Relaxed surfaces of Na2ZrO3 (C2/c)

Miller indices refer to the conventional cell with roughly a = 5.6 Å, b = 9.7 Å, c = 11.1 Å, beta = 99.9°. A slab's termination, or an adsorbate's site, needn't be the most stable one. Unless it was free, the lattice is the bulk crystal's, which may come from another functional.

A (101) slab (40 Na, 60 O and 20 Zr atoms), relaxed in r2SCAN:
120
Lattice="9.7403 0 0 0 13.2419 0 0 0 24.6446" pbc="T T F"
Na 4.032 0.637 7.541
O 8.881 1.936 7.477
Na 0.817 4.146 7.514
O 8.718 5.805 7.542
O 2.717 5.863 7.474
Na 0.838 7.258 7.541
O 5.729 8.557 7.477
Na 4.053 10.767 7.514
O 5.892 12.426 7.542
O 2.153 12.484 7.474
Na 7.365 3.94 7.616
Na 4.115 4.008 7.59
Na 0.755 10.629 7.59
Na 7.245 10.561 7.616
Zr 0.793 0.619 7.842
O 5.7 5.878 7.819
Zr 4.077 7.24 7.842
O 8.91 12.499 7.819
Zr 7.272 0.57 7.867
O 2.177 2.231 7.922
O 5.873 2.186 7.929
Zr 7.338 7.191 7.867
O 8.738 8.807 7.929
O 2.693 8.852 7.922
O 0.931 0.733 9.853
O 7.146 0.727 9.862
Na 9.006 5.532 9.942
O 7.464 7.348 9.862
O 3.94 7.354 9.853
Na 5.604 12.153 9.942
Zr 2.438 2.332 9.982
Zr 5.647 2.305 9.996
Na 8.914 2.335 9.977
O 4.045 3.67 9.951
Na 2.394 5.626 9.993
Zr 8.964 8.926 9.996
Zr 2.432 8.953 9.982
Na 5.697 8.956 9.977
O 0.825 10.291 9.951
Na 2.476 12.247 9.993
O 4.03 0.945 10.05
Na 5.63 5.589 10.125
O 0.84 7.566 10.05
Na 8.98 12.21 10.125
O 7.111 3.811 10.219
O 0.972 3.853 10.201
O 7.5 10.432 10.219
O 3.899 10.474 10.201
O 2.234 2.344 12.1
O 5.836 2.33 12.126
O 2.636 8.965 12.1
O 8.774 8.951 12.126
Na 0.775 0.532 12.278
Na 7.305 0.567 12.322
Zr 0.8 3.878 12.322
Na 4.034 3.878 12.322
Zr 7.305 3.878 12.322
O 8.915 5.24 12.271
Na 4.095 7.153 12.278
Na 7.305 7.188 12.322
Na 0.836 10.499 12.322
Zr 4.07 10.499 12.322
Zr 7.305 10.499 12.322
O 5.695 11.861 12.271
Na 4.095 0.603 12.367
O 8.915 2.516 12.374
Na 0.775 7.224 12.367
O 5.695 9.137 12.374
O 2.234 5.412 12.544
O 5.836 5.425 12.519
O 2.636 12.033 12.544
O 8.774 12.046 12.519
O 0.972 3.903 14.444
O 7.111 3.945 14.425
O 3.899 10.524 14.444
O 7.5 10.566 14.425
Na 5.63 2.167 14.52
Na 8.98 8.788 14.52
O 0.84 0.189 14.594
Zr 5.647 5.451 14.649
O 4.03 6.81 14.594
Zr 8.964 12.071 14.649
Na 2.394 2.13 14.651
Na 9.006 2.224 14.702
O 4.045 4.085 14.693
Zr 2.438 5.423 14.663
Na 8.914 5.421 14.667
Na 2.476 8.751 14.651
Na 5.604 8.845 14.702
O 0.825 10.706 14.693
Zr 2.432 12.044 14.663
Na 5.697 12.042 14.667
O 3.94 0.402 14.791
O 7.464 0.408 14.783
O 0.931 7.023 14.791
O 7.146 7.029 14.783
O 2.177 5.525 16.722
O 5.873 5.57 16.716
O 2.693 12.146 16.722
O 8.738 12.191 16.716
Zr 4.077 0.515 16.802
Zr 7.338 0.565 16.778
O 5.7 1.878 16.825
Zr 0.793 7.136 16.802
Zr 7.272 7.186 16.778
O 8.91 8.498 16.825
Na 7.365 3.816 17.029
Na 7.245 10.437 17.029
Na 0.838 0.498 17.104
O 8.718 1.951 17.102
Na 0.817 3.61 17.13
Na 4.115 3.747 17.054
Na 4.032 7.119 17.104
O 5.892 8.572 17.102
Na 4.053 10.231 17.13
Na 0.755 10.368 17.054
O 2.717 1.892 17.171
O 8.881 5.82 17.168
O 2.153 8.513 17.171
O 5.729 12.441 17.168

A (13-3) slab (40 Na, 60 O and 20 Zr atoms), relaxed in r2SCAN:
120
Lattice="9.7299 0 0 -3.1942 13.2072 0 0 0 24.7129" pbc="T T F"
O 5.133 0.252 7.509
O 8.134 2.973 7.512
O 5.126 6.839 7.506
O 1.394 6.86 7.5
Na 3.263 8.278 7.543
O -1.616 9.554 7.482
Na 0.057 11.768 7.536
O 1.408 0.223 7.57
Na 3.265 1.683 7.56
Na -0.048 5.001 7.608
Na 6.586 4.995 7.61
Na 3.267 5.219 7.555
Na 3.341 11.605 7.617
Na 6.59 11.569 7.637
O 8.126 0.281 7.845
O -1.599 6.867 7.828
Zr 0.029 1.606 7.894
Zr 6.497 1.621 7.878
Zr 0.032 8.237 7.861
Zr 6.492 8.209 7.871
O 1.42 9.848 7.94
O 1.414 3.215 7.953
O 5.119 3.227 7.957
O 5.099 9.821 7.951
O 6.366 1.748 9.89
O 0.157 1.764 9.89
O 3.264 4.723 9.941
O 6.37 8.348 9.873
O 0.161 8.368 9.862
Na 4.821 0.026 10.027
Zr 1.656 3.347 10.005
Zr 4.866 3.353 10.01
Na 8.13 3.351 10.024
Na 1.736 6.62 10.027
Na 4.788 6.612 10.031
Zr 1.661 9.945 10.006
Zr 4.879 9.926 10.026
Na -1.59 9.955 9.995
O 3.275 11.28 9.98
Na -1.499 13.151 9.973
O 3.264 1.985 10.083
Na 8.133 6.528 10.066
O 3.262 8.545 10.077
O 6.341 11.432 10.245
O 0.207 11.47 10.226
Na 4.861 13.203 10.157
O 0.206 4.855 10.251
O 6.33 4.854 10.252
O 1.476 3.359 12.149
O 5.058 3.362 12.14
O 5.07 9.95 12.144
O 1.469 9.96 12.127
Na 6.523 1.543 12.318
O 8.131 6.269 12.323
Zr 6.518 11.487 12.35
O -1.588 12.849 12.302
Na 0.003 1.59 12.356
Na 3.213 1.637 12.395
O 8.131 3.539 12.411
Zr 0.024 4.901 12.363
Na 3.271 4.906 12.354
Zr 6.5 4.887 12.359
Na -0.061 8.201 12.351
Na 3.271 8.194 12.356
Na 6.604 8.187 12.362
O -1.589 10.119 12.39
Zr 0.043 11.501 12.354
Na 3.272 11.482 12.358
O 1.473 6.438 12.569
O 5.074 6.427 12.586
O 1.485 13.025 12.573
O 5.067 13.029 12.564
O 6.335 4.918 14.487
O 0.202 4.956 14.468
O 0.213 11.534 14.461
O 6.337 11.533 14.461
O 6.472 1.196 14.63
Na 1.682 3.185 14.556
O 3.281 7.843 14.636
Na -1.591 9.86 14.647
Na 4.916 3.154 14.686
Na 8.042 3.236 14.74
O 3.268 5.107 14.733
Zr 4.882 6.443 14.707
Na 8.133 6.433 14.718
Zr 1.664 6.461 14.686
Na 1.755 9.776 14.682
Na 4.806 9.767 14.686
Na -1.587 13.037 14.689
Zr 1.677 13.035 14.703
Zr 4.886 13.041 14.708
O -0.15 1.417 14.823
O 3.371 1.433 14.823
O 0.173 8.039 14.84
O 3.278 11.665 14.772
O 6.381 8.02 14.85
Zr -0.022 1.574 16.819
Zr 3.24 1.559 16.835
O 5.123 6.54 16.773
O 1.444 6.566 16.762
Zr 0.051 8.178 16.842
O 1.424 13.161 16.756
O 5.128 13.172 16.76
O 1.611 2.899 16.867
Zr 6.51 8.15 16.851
O -1.588 9.521 16.885
O 8.329 2.958 17.143
Na -0.047 4.818 17.076
Na 3.202 4.783 17.096
Na -0.043 11.392 17.103
Na 6.59 11.386 17.105
O 1.602 0.208 17.201
Na 6.472 1.497 17.153
O 4.603 2.928 17.204
Na 6.486 4.62 17.177
O -1.571 6.833 17.231
Na 3.28 8.11 17.17
O 1.417 9.549 17.207
O 5.149 9.528 17.213
Na 3.275 11.169 17.158
